Relaxed surfaces of WTi2Si6 (P6222)

Miller indices refer to the conventional cell with roughly a = 8.1 Å, c = 6.5 Å. A slab's termination, or an adsorbate's site, needn't be the most stable one. Unless it was free, the lattice is the bulk crystal's, which may come from another functional.

A (30-31) slab (90 Si, 30 Ti and 15 W atoms), relaxed in r2SCAN:
135
Lattice="8.0963 0 0 4.0482 20.7339 0 0 0 24.3555" pbc="T T F"
Si 3.423 1.945 7.417
Si 7.338 8.788 7.398
Si 3.209 15.578 7.368
Ti 2.011 8.717 7.47
Si 4.709 8.727 7.527
Si 8.675 15.444 7.507
Ti 5.996 15.689 7.487
Si 0.552 1.83 7.553
W 6.041 1.918 7.674
Si 2.695 6.232 7.737
Si 5.595 6.396 7.704
Si 9.695 13.194 7.733
Si 5.495 20.22 7.733
Ti 8.2 6.418 7.766
Si 6.631 13.303 7.843
Ti 8.134 20.247 7.76
Si 10.729 20.201 7.764
W 4.112 13.324 7.935
Si 4.662 3.935 8.044
Si 7.486 3.958 8.049
Si 3.434 10.817 8.061
Si 8.826 10.76 8.112
Si 7.483 17.731 8.134
Ti 10.09 17.695 8.087
Si 4.72 17.761 8.07
Ti 6.086 10.832 8.205
W 2.004 3.874 8.265
Ti 2.012 1.108 9.639
Si 7.432 1.094 9.604
Si 3.401 7.993 9.552
Si 7.43 14.904 9.602
Si 4.68 1.088 9.678
W 6.076 8.024 9.678
Si 8.738 7.992 9.677
Si 4.661 14.924 9.71
Ti 10.082 14.884 9.674
Ti 4.09 5.559 9.914
Si 6.837 5.573 9.912
Ti 8.113 12.437 9.892
W 4.067 19.367 9.912
Si 6.794 19.4 9.904
Si 9.422 19.397 9.925
Si 1.308 5.594 9.994
Si 2.783 12.465 9.951
Si 5.338 12.47 10.01
Si 8.732 16.972 10.247
Ti 6.057 3.144 10.307
Si 0.62 3.173 10.273
Si 4.665 10.078 10.273
Si 3.375 16.931 10.346
Ti 6.079 16.962 10.304
Si 3.37 3.144 10.372
W 2.03 10.043 10.362
Si 7.462 10.038 10.401
Si 0.653 0.277 11.841
Si 3.376 0.304 11.794
Ti 6.045 0.278 11.826
Ti 2.027 7.202 11.825
Si 4.707 7.189 11.834
Si 7.444 7.219 11.794
Si 3.377 14.115 11.805
W 6.053 14.114 11.84
Si 8.719 14.079 11.845
Ti 8.114 18.605 12.142
Si 2.723 4.77 12.178
Si 5.392 4.77 12.178
W 8.1 4.77 12.178
Ti 4.066 11.669 12.213
Si 6.808 11.681 12.198
Si 9.397 11.683 12.199
Si 5.349 18.591 12.156
Si 10.856 18.593 12.158
Ti 2.027 2.338 12.531
Si 4.707 2.351 12.521
Ti 6.045 9.261 12.53
Si 8.749 9.263 12.514
Si 4.671 16.195 12.511
W 10.101 16.159 12.515
Si 7.444 2.321 12.561
Si 3.376 9.236 12.561
Si 7.426 16.159 12.551
Si 3.37 6.396 13.984
Ti 6.057 6.396 14.049
Si 7.423 13.343 14.009
W 6.078 20.231 13.994
Si 11.51 20.236 13.954
Si 8.716 6.366 14.082
Si 4.683 13.302 14.108
Ti 10.127 13.312 14.052
Si 8.713 20.196 14.083
Si 9.386 17.804 14.346
Si 1.308 3.946 14.361
Ti 4.09 3.981 14.442
Si 6.837 3.967 14.443
Si 5.374 10.877 14.431
W 8.115 10.907 14.444
Si 6.831 17.809 14.404
Si 2.745 10.873 14.451
Ti 4.065 17.837 14.464
Si 8.709 15.35 14.645
Si 0.641 1.548 14.679
W 6.076 1.516 14.678
Ti 2.012 8.432 14.716
Si 4.68 8.452 14.678
Ti 6.033 15.39 14.682
Si 3.401 1.547 14.803
Si 7.432 8.446 14.751
Si 3.382 15.369 14.754
W 2.004 5.666 16.091
Si 3.435 12.543 16.221
Ti 10.134 19.442 16.15
Si 4.778 19.514 16.244
Si 4.662 5.605 16.311
Si 7.486 5.582 16.307
Si 8.769 12.513 16.285
Ti 6.042 12.579 16.269
Si 7.482 19.457 16.294
W 8.16 16.95 16.421
Si 10.679 16.971 16.512
Ti 8.2 3.122 16.589
Si 2.695 3.308 16.619
Ti 4.086 10.027 16.595
Si 6.681 10.073 16.591
Si 9.543 10.053 16.622
Si 5.646 17.079 16.622
Si 5.595 3.144 16.651
W 6.041 7.622 16.682
Si 4.709 0.813 16.828
Si 8.648 7.71 16.802
Si 4.627 14.83 16.849
Ti 2.011 0.823 16.886
Si 3.423 7.595 16.938
Ti 10.045 14.584 16.869
Si 7.338 0.752 16.958
Si 7.257 14.696 16.987

A (11-21) slab (54 Si, 18 Ti and 9 W atoms), relaxed in r2SCAN:
81
Lattice="10.3853 0 0 0.9175 10.3447 0 0 0 25.1052" pbc="T T F"
Si 7.496 5.171 7.53
Si 3.599 7.951 7.475
Si 10.275 1.602 7.568
Si 2.966 5.699 7.918
Si 6.553 2.898 8.041
Si 10.537 9.666 7.978
Si 0.518 5.267 8.461
Ti 5.897 6.958 8.479
Ti 2.768 10.332 8.482
Si 3.709 1.759 8.641
Si 7.691 8.782 8.621
W 9.064 3.535 8.683
Ti 1.387 7.619 9.027
Ti 7.726 0.763 9.076
W 4.56 4.134 9.215
Ti 1.57 3.051 9.621
Ti 8.789 6.486 9.618
Si 6.949 4.696 9.81
Si 3.891 8.229 9.765
W 5.688 9.996 9.795
Si 10.146 1.273 9.865
Si 9.657 8.828 10.147
Si 5.645 1.963 10.167
Si 2.435 5.385 10.244
Si 2.604 0.865 10.823
Si 7.984 2.62 10.829
Si 4.819 6.094 10.782
Si 6.687 7.768 10.82
Si 1.674 9.477 10.776
Si 9.86 4.339 10.888
Si 3.453 3.174 11.39
Si 10.656 6.612 11.41
Si 7.558 10.064 11.442
W 2.726 7.275 11.93
Ti 9.057 0.33 11.963
Si 0.584 2.094 12.004
Ti 5.856 3.802 11.993
Si 7.817 5.515 11.97
Si 4.693 8.977 11.983
Ti 4.531 0.981 12.553
Ti 1.367 4.438 12.553
W 8.603 7.879 12.553
Si 6.937 1.526 13.122
Si 3.771 5.011 13.101
Ti 5.697 6.759 13.142
Si 11.027 8.453 13.135
Ti 2.521 10.255 13.112
W 8.806 3.335 13.176
Si 2.442 2.248 13.715
Si 9.684 5.722 13.695
Si 6.519 9.113 13.663
Si 1.633 6.314 14.217
Si 9.798 1.145 14.323
Si 4.817 2.89 14.282
Si 6.706 4.577 14.329
Si 3.511 8.031 14.277
Si 8.883 9.777 14.285
Si 0.33 3.457 14.861
Si 4.372 10.303 14.938
Si 7.565 6.913 14.958
Si 4.661 5.759 15.24
W 5.835 0.625 15.31
Si 7.753 2.259 15.34
Si 1.534 9.245 15.295
Ti 2.731 4.113 15.485
Ti 9.974 7.571 15.487
W 1.387 1.23 15.891
Ti 5.384 8.124 16.029
Ti 8.582 4.699 16.079
W 2.504 7.035 16.422
Si 3.828 1.869 16.464
Si 7.784 8.868 16.484
Ti 8.842 0.148 16.626
Ti 5.758 3.563 16.624
Si 0.616 5.357 16.644
Si 6.652 6.11 17.127
Si 3.36 9.481 17.064
Si 10.355 2.957 17.187
Si 4.322 5.659 17.538
Si 8.056 2.525 17.63
Si 1.013 8.743 17.575

A (0001) slab (36 Si, 12 Ti and 6 W atoms), relaxed in r2SCAN:
54
Lattice="8.0963 0 0 -4.0482 7.0116 0 0 0 25.5927" pbc="T T F"
Si 1.529 0.061 7.275
Si 5.286 2.214 7.279
Ti -0.03 2.323 7.296
Ti 4.078 4.689 7.296
Si -1.238 4.798 7.279
Si 2.519 6.95 7.275
Si 2.708 2.297 7.355
Si 1.341 4.714 7.355
W 4.048 0 7.65
Si 0.647 1.159 9.49
Ti 6.065 1.151 9.535
Si -0.645 3.544 9.49
Si 4.693 3.468 9.49
Ti -2.016 5.86 9.535
Si 3.402 5.852 9.49
Si 3.393 1.262 9.598
W 2.024 3.506 9.592
Si 0.655 5.75 9.598
Si -0.66 1.145 11.695
Ti 1.998 1.169 11.713
Si 4.699 1.209 11.716
W -2.024 3.506 11.705
Si 0.628 3.548 11.715
Si 3.42 3.464 11.715
Si -0.651 5.803 11.716
Ti 2.05 5.843 11.713
Si -3.388 5.867 11.695
Si 1.322 0.001 13.898
W 4.048 0 13.887
Si 6.774 -0.001 13.898
Ti 0.013 2.315 13.879
Si 2.758 2.318 13.878
Si 5.351 2.337 13.877
Si -1.303 4.674 13.877
Si 1.29 4.694 13.878
Ti 4.035 4.697 13.879
Si 4.652 3.443 15.995
W 2.024 3.506 16.001
Si -0.604 3.569 15.995
Si 0.681 1.14 16.102
Si 3.392 1.213 16.103
Ti 6.083 1.184 16.058
Ti -2.035 5.828 16.058
Si 0.657 5.799 16.103
Si 3.367 5.872 16.102
W -2.024 3.506 17.943
Si 0.636 3.493 18.238
Si 3.413 3.518 18.238
Ti 2.027 1.135 18.297
Si 4.774 1.327 18.313
Si -0.711 1.355 18.318
Si -0.726 5.685 18.313
Si 4.76 5.657 18.318
Ti 2.022 5.876 18.297

A (10-10) slab (36 Si, 12 Ti and 6 W atoms), relaxed in r2SCAN with the first 18 atoms held:
54
Lattice="6.5041 0 0 0 8.0963 0 0 0 27.648" pbc="T T F"
W 1.084 0 12.052
Si 1.084 2.733 12.052
Si 1.084 5.363 12.052
Ti 3.252 2.031 13.217
Si 5.42 3.391 13.191
Si 3.252 4.706 13.191
Ti 5.42 6.066 13.217
Si 5.414 0.652 13.266
Si 3.258 7.444 13.266
Si 1.09 1.298 14.386
Ti 1.084 4.048 14.382
Si 1.078 6.798 14.386
Si 3.246 0.646 15.515
Si 5.426 7.45 15.515
W 5.42 2.024 15.558
Si 3.246 3.402 15.6
Si 5.426 4.695 15.6
W 3.252 6.072 15.558
Ti 1.084 0 7.378
Si 1.17 2.61 7.415
Si 0.998 5.486 7.415
Si 5.404 0.604 8.458
Si 5.402 3.421 8.478
Si 3.271 4.676 8.478
Si 3.268 7.492 8.458
W 3.28 2.042 8.679
W 5.393 6.055 8.679
Si 1.049 1.281 9.668
Ti 1.084 4.048 9.67
Si 1.119 6.815 9.668
Si 3.246 0.635 10.8
Si 5.427 7.461 10.8
Ti 5.415 2.027 10.876
Si 3.248 3.392 10.897
Si 5.424 4.704 10.897
Ti 3.257 6.07 10.876
Ti 1.084 0 16.785
Si 1.071 2.747 16.768
Si 1.097 5.349 16.768
Ti 3.265 1.987 17.879
Si 5.392 3.422 17.853
Si 3.28 4.674 17.853
Ti 5.407 6.109 17.879
Si 5.418 0.655 17.953
Si 3.254 7.441 17.953
W 1.084 4.048 19.021
Si 1.08 1.422 19.174
Si 1.088 6.675 19.174
Si 3.19 0.59 20.172
Ti 5.327 2.102 20.187
Si 3.101 3.216 20.242
Si 5.571 4.88 20.242
Ti 3.345 5.995 20.187
Si 5.482 7.506 20.172

A (10-13) slab (90 Si, 30 Ti and 15 W atoms), relaxed in r2SCAN with the first 54 atoms held:
135
Lattice="8.0963 0 0 4.0482 22.0175 0 0 0 25.4554" pbc="T T F"
Ti 2.031 10.694 10.832
Si 4.706 10.669 10.84
Si 7.444 10.743 10.823
Si 7.439 18.008 10.84
Ti 10.114 18.033 10.832
Si 4.7 18.078 10.811
Si 1.315 2.242 11.176
W 4.048 2.242 11.176
Si 6.781 2.242 11.176
Si 8.748 8.422 11.541
Si 3.391 8.493 11.513
Ti 6.066 8.468 11.52
Si 3.396 15.758 11.529
Ti 6.079 15.807 11.52
Si 8.754 15.832 11.513
Si 2.75 0.014 11.872
Si 5.347 0.01 11.86
Ti 8.096 0.016 11.864
W 2.024 6.231 12.212
Si 4.695 6.189 12.218
Si 7.45 6.27 12.193
Si 7.45 13.532 12.23
Si 4.695 13.613 12.205
W 10.12 13.571 12.212
Si 5.347 19.792 12.564
Ti 8.096 19.786 12.559
Si 10.846 19.788 12.552
Si 3.396 4.044 12.895
Ti 6.079 3.995 12.903
Si 8.754 3.97 12.911
Si 3.391 11.309 12.911
Ti 6.066 11.334 12.903
Si 8.748 11.38 12.883
W 4.048 17.56 13.247
Si 6.781 17.56 13.247
Si 9.411 17.56 13.247
Si 4.7 1.724 13.612
Ti 2.018 1.769 13.592
Si 7.439 1.794 13.584
Ti 2.031 9.108 13.592
Si 4.706 9.133 13.584
Si 7.444 9.059 13.6
Si 5.347 15.329 13.931
Ti 8.096 15.335 13.936
Si 10.846 15.332 13.943
Si 3.402 6.833 14.302
W 6.072 6.872 14.283
Si 8.743 6.914 14.276
Si 4.695 21.508 14.29
Si 7.45 21.589 14.265
W 10.12 21.55 14.283
Ti 4.048 13.087 14.631
Si 6.798 13.09 14.623
Si 9.395 13.093 14.635
Si 11.699 21.5 7.246
Si 4.698 6.988 7.286
Si 8.583 21.703 7.335
Ti 2.072 7.05 7.446
Ti 6.091 21.6 7.402
Si 7.376 7.123 7.519
Si 3.596 4.864 8.029
Si 8.681 4.967 8.069
Si 4.679 19.528 8.134
Si 7.511 19.564 8.13
W 6.133 5.016 8.313
W 10.124 19.795 8.322
Si 9.49 11.131 8.352
Si 6.668 11.055 8.541
Ti 4.016 11.201 8.467
Si 3.303 17.53 8.642
Si 8.835 17.566 8.638
Si 4.825 2.724 8.703
Ti 2.026 2.766 8.735
Si 7.426 2.769 8.65
Ti 6.096 17.339 8.76
Si 5.418 8.932 8.899
Si 2.666 8.984 8.944
W 8.111 8.94 9.183
Si 0.645 0.563 9.291
Ti 6.106 0.395 9.421
Si 3.381 0.478 9.396
Si 4.777 15.053 9.42
Ti 10.104 15.273 9.384
Si 7.396 14.987 9.457
Si 1.315 6.699 9.795
Ti 4.081 6.721 9.814
Si 6.831 6.75 9.861
Si 8.738 12.933 9.969
Si 3.403 13.033 10.054
W 6.063 12.916 10.231
W 6.095 20.244 10.222
Si 11.55 20.227 10.225
Si 8.699 20.34 10.199
Si 2.765 4.47 10.462
Si 5.313 4.455 10.531
Ti 8.082 4.47 10.529
Ti 2.018 4.664 14.934
Si 4.708 4.701 14.927
Si 11.495 19.425 14.932
Si 7.429 4.677 15.003
Ti 6.044 19.362 15.037
Si 8.684 19.243 15.124
W 8.113 10.893 15.24
Si 2.657 10.814 15.453
Si 3.423 2.312 15.643
Si 0.662 2.501 15.643
Si 5.468 10.866 15.559
Ti 6.078 2.403 15.698
Si 4.801 17.019 15.71
Ti 10.132 17.089 15.708
Si 7.38 17.038 15.754
Ti 4.043 8.634 16.035
Si 6.715 8.704 16.006
Si 9.334 8.722 16.011
W 2.014 0.286 16.223
W 6.113 14.805 16.19
Si 7.49 0.173 16.333
Si 4.664 0.25 16.335
Si 8.698 14.834 16.388
Si 3.524 14.898 16.38
Si 5.354 6.405 16.741
Ti 8.092 6.451 16.721
Si 2.781 6.333 16.772
Si 7.397 12.688 16.94
Ti 10.15 12.682 16.979
Ti 10.063 20.126 17.025
Si 3.953 18.661 17.121
Si 7.513 20.292 17.078
W 3.972 4.102 17.178
Si 4.68 12.827 17.158
Si 1.409 4.341 17.435
Si 6.592 4.356 17.397
Si 2.405 2.189 17.9
Ti 7.933 2.017 17.968
Si 5.513 2.504 18.364

A (10-12) slab (72 Si, 24 Ti and 12 W atoms), relaxed in r2SCAN:
108
Lattice="8.0963 0 0 0 15.4582 0 0 0 26.5659" pbc="T T F"
Si 0.657 1.061 7.323
Ti 6.113 1.132 7.472
Si 3.311 1.195 7.536
Si 5.503 5.209 7.856
Ti 0.004 5.322 7.947
Si 2.633 5.178 8.037
Si 8.054 10.674 8.137
Si 7.609 14.541 8.337
Si 4.631 14.571 8.347
Si 3.486 9.044 8.375
Ti 6.035 9.269 8.39
Si 1.391 3.13 8.649
W 2.07 14.662 8.592
Si 6.75 3.214 8.742
W 4.08 3.196 8.949
Si 3.359 12.511 9.227
Si 4.697 7.165 9.308
Si 7.506 7.3 9.347
Ti 6.107 12.435 9.255
Si 0.752 12.534 9.297
W 2.061 7.196 9.51
Si 5.365 1.049 9.851
Ti 0.033 1.099 9.869
Si 2.796 1.115 9.914
Si 4.634 10.395 10.132
Ti 2.003 10.248 10.251
Si 0.659 5.098 10.365
Si 3.421 5.199 10.358
Ti 6.1 5.16 10.383
Si 7.431 10.212 10.391
Si 6.818 14.403 10.774
Si 1.28 14.437 10.893
Ti 4.037 14.414 10.867
Ti 2.013 3.041 11.311
Si 7.439 3.073 11.277
Si 3.455 8.146 11.331
Si 0.638 8.239 11.283
W 6.093 8.171 11.341
Si 4.72 2.985 11.353
Si 2.725 12.28 11.742
Si 5.388 12.298 11.74
W 8.077 12.296 11.788
Si 0.657 0.889 12.321
W 6.085 0.923 12.306
Si 3.416 0.968 12.303
Ti 2.024 6.076 12.303
Si 4.717 6.105 12.319
Si 7.439 6.071 12.353
Si 1.306 10.181 12.744
Ti 4.048 10.176 12.73
Si 6.795 10.162 12.815
Si 3.405 3.911 13.311
Si 0.678 3.965 13.272
Ti 6.104 3.957 13.277
Ti 2.056 14.263 13.288
Si 4.726 14.255 13.294
Si 7.453 14.309 13.255
Ti 0 8.044 13.836
Si 5.354 8.039 13.821
Si 2.747 8.058 13.75
Si 4.705 1.872 14.245
Si 0.669 12.115 14.247
Si 3.391 12.148 14.213
W 2.037 1.838 14.26
Si 7.464 1.793 14.263
Ti 6.072 12.144 14.263
Si 1.34 5.922 14.826
W 4.029 5.924 14.778
Si 6.773 5.939 14.824
W 2.045 10.049 15.225
Si 7.504 10.074 15.234
Si 0.671 15.235 15.213
Si 4.686 9.981 15.283
Si 3.391 15.146 15.289
Ti 6.061 15.179 15.255
Si 5.328 3.782 15.673
Ti 8.085 3.805 15.699
Si 2.77 3.817 15.792
Si 3.382 8.008 16.174
Si 7.469 13.02 16.208
Ti 2.052 13.059 16.183
Si 4.707 13.122 16.201
Ti 6.051 7.972 16.315
Si 0.586 7.825 16.433
Si 6.844 1.647 16.651
Si 1.317 1.712 16.714
Ti 4.081 1.662 16.697
W 6.109 11.023 17.056
Si 3.457 10.92 17.219
Si 4.801 5.685 17.269
Si 7.407 5.709 17.339
Ti 2.059 5.784 17.311
Si 0.649 11.054 17.257
W 0.032 15.024 17.617
Si 2.702 15.005 17.824
Si 5.439 15.09 17.916
W 6.118 3.558 17.973
Si 0.583 3.649 18.219
Si 3.561 3.679 18.229
Ti 1.987 8.95 18.176
Si 7.534 9.176 18.19
Si 4.006 7.545 18.429
Si 6.681 13.042 18.529
Ti 4.052 12.898 18.619
Si 1.454 13.011 18.71
Si 7.359 1.567 19.03
Ti 2.065 1.629 19.094
Si 4.706 1.7 19.242

A (21-32) slab (90 Si, 30 Ti and 15 W atoms), relaxed in r2SCAN with the first 54 atoms held:
135
Lattice="10.3853 0 0 2.2385 17.3059 0 0 0 26.0632" pbc="T T F"
Si 7.943 7.163 11.112
Si 7.359 15.838 11.142
Si 3.767 1.347 11.197
Si 9.293 4.21 11.173
W 3.138 10.022 11.154
Ti 1.785 12.911 11.155
Ti 10.147 0.168 11.501
Si 3.942 5.93 11.479
Si 8.213 11.736 11.524
Si 8.289 1.906 11.824
Si 2.072 7.602 11.847
Si 11.087 10.544 11.803
Ti 6.288 13.402 11.833
Ti 4.931 16.28 11.838
Si 6.927 4.716 11.873
Ti 2.917 3.56 12.177
Si 7.082 9.304 12.161
Si 11.36 15.104 12.199
W 5.853 2.359 12.523
Si 1.047 5.274 12.515
Si 10.074 8.11 12.55
Si 5.223 10.964 12.53
Si 3.87 13.914 12.497
Ti 9.454 16.78 12.529
Si 10.245 12.683 12.834
Si 1.909 1.178 12.89
W 6.073 6.933 12.866
W 10.367 2.854 13.208
Ti 9.014 5.744 13.209
Si 4.203 8.671 13.197
Si 8.376 14.349 13.228
Si 7.026 17.302 13.166
Si 2.85 11.486 13.252
Si 3.025 16.069 13.533
Si 5.057 4.568 13.579
Ti 9.229 10.307 13.555
Si 9.301 0.435 13.902
Si 7.931 3.376 13.858
Ti 3.132 6.234 13.888
Ti 1.775 9.113 13.892
Si 7.371 12.044 13.879
Si 6.009 14.855 13.927
Si 3.926 2.136 14.215
Ti 2 13.698 14.231
Si 8.204 7.936 14.253
Si 6.919 0.943 14.604
Si 2.067 3.797 14.584
Si 11.1 6.747 14.552
Ti 6.299 9.613 14.583
W 4.936 12.498 14.578
Si 10.515 15.412 14.569
Si 7.089 5.516 14.888
Si 11.377 11.316 14.944
W 5.156 17.072 14.92
Si 8.59 2.496 7.431
Si 0.554 1.644 7.787
Si 4.286 16.145 7.932
Si 1.573 5.467 8.049
Ti 6.971 0.637 8.11
Si 3.91 4.998 8.376
Si 5.017 2.187 8.485
Ti 3.119 13.835 8.484
W 12.21 16.719 8.62
Si 4.165 9.665 8.747
Si 8.05 15.464 8.79
W 10.126 3.938 8.872
Ti 2.614 2.83 9.051
Si 8.204 5.584 9.094
Si 2.264 11.426 9.056
Si 11.168 14.419 9.141
Si 7.04 8.452 9.221
W 6.26 17.233 9.211
Si 7.222 13.167 9.317
Ti 2.961 7.365 9.405
Si 9.154 1.569 9.561
Si 5.38 14.77 9.636
Si 1.626 0.456 9.725
Ti 7.186 3.226 9.722
Ti 5.826 6.151 9.773
Si 11.385 8.988 9.873
Si 10.115 11.786 9.883
Si 10.162 16.439 10.028
Ti 6.155 10.819 10.087
Si 1.925 4.971 10.293
Si 4.796 3.78 10.406
Ti 10.359 6.619 10.383
Si 4.175 12.421 10.448
Si 6.14 0.829 10.493
Si 2.87 15.284 10.517
W 8.992 9.537 10.615
Si 0.774 2.554 10.795
Si 5.064 8.383 10.759
W 9.249 14.097 10.829
Si 3.877 10.165 15.22
W 9.459 12.977 15.227
Si 1.064 1.461 15.344
Si 5.232 7.191 15.281
Ti 8.074 15.906 15.254
Si 10.069 4.333 15.366
Ti 6.051 3.127 15.635
Si 10.248 8.899 15.577
Si 4.16 14.679 15.631
Si 4.226 4.932 15.871
Ti 8.995 1.936 15.965
Si 2.903 7.692 16.025
Si 8.4 10.619 15.951
Si 7.04 13.578 15.981
Ti 2.284 16.357 16.019
Si 4.961 0.706 16.305
Ti 9.205 6.529 16.363
Si 2.981 12.323 16.354
W 1.839 5.347 16.519
Si 7.405 8.343 16.476
Si 10.164 16.741 16.542
Ti 3.255 2.522 16.677
Si 5.986 11.086 16.709
Si 11.432 13.937 16.687
W 2.004 9.856 16.853
Si 8.114 4.094 16.979
Si 5.985 15.726 17.019
Si 0.688 3.038 17.202
W 6.35 5.891 17.215
Si 9.058 14.505 17.33
Si 2.081 0.258 17.383
Ti 4.998 8.67 17.368
Si 10.644 11.662 17.376
Si 11.349 7.556 17.553
Ti 5.117 13.252 17.62
Si 3.806 6.344 17.935
Ti 8.142 12.104 17.928
Si 4.872 4.036 18.009
Ti 9.491 9.316 17.963
Si 3.919 11.003 18.168
Si 7.528 7.602 18.667
Si 6.894 9.95 18.726

A (10-13) slab (90 Si, 30 Ti and 15 W atoms), relaxed in r2SCAN:
135
Lattice="8.0963 0 0 4.0482 22.0175 0 0 0 25.1335" pbc="T T F"
Si 7.539 19.406 7.337
Si 4.605 19.565 7.356
Si 9.562 10.616 7.459
W 10.126 19.558 7.59
Ti 3.887 11.184 7.848
Si 6.467 10.967 7.928
Si 4.604 2.634 8.032
Ti 2.011 2.66 8.101
Si 7.157 2.735 8.148
Ti 6.064 17.32 8.062
Si 3.382 17.478 8.088
Si 8.828 17.456 8.061
Si 2.588 8.786 8.429
Si 5.468 8.84 8.39
Si 0.861 0.418 8.721
Ti 6.118 0.421 8.719
Si 3.417 0.514 8.701
W 8.034 9.03 8.665
Ti 10.104 15.235 8.728
Si 7.359 15.015 8.775
Si 4.792 15.071 8.754
Ti 4.088 6.734 9.092
Si 1.296 6.784 9.099
Si 6.788 6.764 9.079
Si 8.661 20.387 9.34
Si 8.736 13.007 9.411
Si 3.403 13.053 9.409
Si 11.543 20.209 9.448
W 6.073 20.206 9.502
Si 5.415 4.424 9.586
W 6.051 12.922 9.585
Si 2.781 4.494 9.693
Ti 8.162 4.467 9.739
Ti 2.041 10.739 10.108
Si 7.414 17.98 10.131
Si 4.711 18.053 10.127
Si 4.717 10.665 10.16
Si 7.5 10.849 10.173
Ti 10.118 18.021 10.198
Si 1.351 2.208 10.447
W 4.061 2.229 10.547
Si 6.765 2.188 10.463
Si 3.414 15.742 10.844
Si 8.77 15.795 10.838
Si 8.769 8.439 10.929
Si 3.384 8.477 10.853
Ti 6.085 8.489 10.905
Ti 6.087 15.807 10.879
Ti 0.02 0.003 11.147
Si 2.783 0 11.143
Si 9.408 22.005 11.143
W 2.042 6.232 11.541
Si 4.703 6.19 11.521
Si 7.471 6.264 11.499
Si 4.679 13.628 11.539
Si 7.467 13.539 11.574
W 10.125 13.593 11.559
Ti 8.095 19.777 11.836
Si 5.337 19.776 11.871
Si 10.858 19.788 11.859
Si 3.411 4.056 12.142
Ti 6.089 3.987 12.151
Si 8.76 3.971 12.17
Si 3.394 11.329 12.23
Ti 6.07 11.348 12.249
Si 8.792 11.402 12.216
W 4.04 17.56 12.567
Si 6.774 17.56 12.567
Si 9.415 17.56 12.567
Si 4.744 1.701 12.918
Ti 2.022 1.755 12.884
Si 7.443 1.774 12.904
Si 7.459 9.047 12.991
Ti 2.041 9.116 12.983
Si 4.712 9.132 12.963
Si 5.337 15.345 13.263
Ti 8.095 15.344 13.297
Si 10.858 15.333 13.275
Si 3.423 6.839 13.635
W 6.091 6.871 13.593
Si 8.751 6.913 13.613
Si 4.679 21.492 13.594
W 10.125 21.528 13.575
Si 7.467 21.581 13.56
Ti 4.068 13.101 13.987
Si 6.831 13.103 13.991
Si 9.408 13.116 13.991
Ti 2.037 4.615 14.229
Si 4.721 4.664 14.205
Si 7.432 4.627 14.28
Ti 6.087 19.314 14.255
Si 8.77 19.325 14.295
Si 11.51 19.379 14.289
W 8.109 10.875 14.587
Si 2.717 10.915 14.671
Si 5.4 10.896 14.686
Ti 10.118 17.1 14.936
Si 3.452 2.254 14.961
Si 0.669 2.438 14.974
Ti 6.089 2.364 15.026
Si 4.711 17.068 15.007
Si 7.414 17.141 15.002
Ti 4.114 8.636 15.395
Si 6.829 8.609 15.441
W 2.003 0.181 15.549
Si 9.463 8.679 15.548
W 6.073 14.915 15.632
Si 4.688 0.096 15.723
Si 7.451 0.051 15.724
Si 3.446 14.911 15.685
Si 8.661 14.734 15.793
Si 5.345 6.319 16.034
Ti 8.137 6.369 16.042
Si 2.739 6.339 16.055
Si 7.465 12.589 16.432
Si 4.909 12.685 16.412
Ti 10.166 12.682 16.415
Ti 10.104 19.886 16.405
Si 4.792 20.05 16.379
Si 7.359 20.105 16.359
W 3.985 4.073 16.469
Si 1.419 4.263 16.743
Si 6.636 4.317 16.705
Si 3.109 10.368 16.986
Ti 6.059 10.443 17.032
Si 3.382 17.643 17.046
Si 8.652 10.469 17.102
Si 8.828 17.665 17.072
Ti 6.064 17.801 17.071
Si 2.419 2.136 17.205
Ti 7.935 1.92 17.286
W 10.126 15.563 17.544
Si 5.514 2.487 17.675
Si 4.605 15.556 17.778
Si 7.539 15.715 17.796
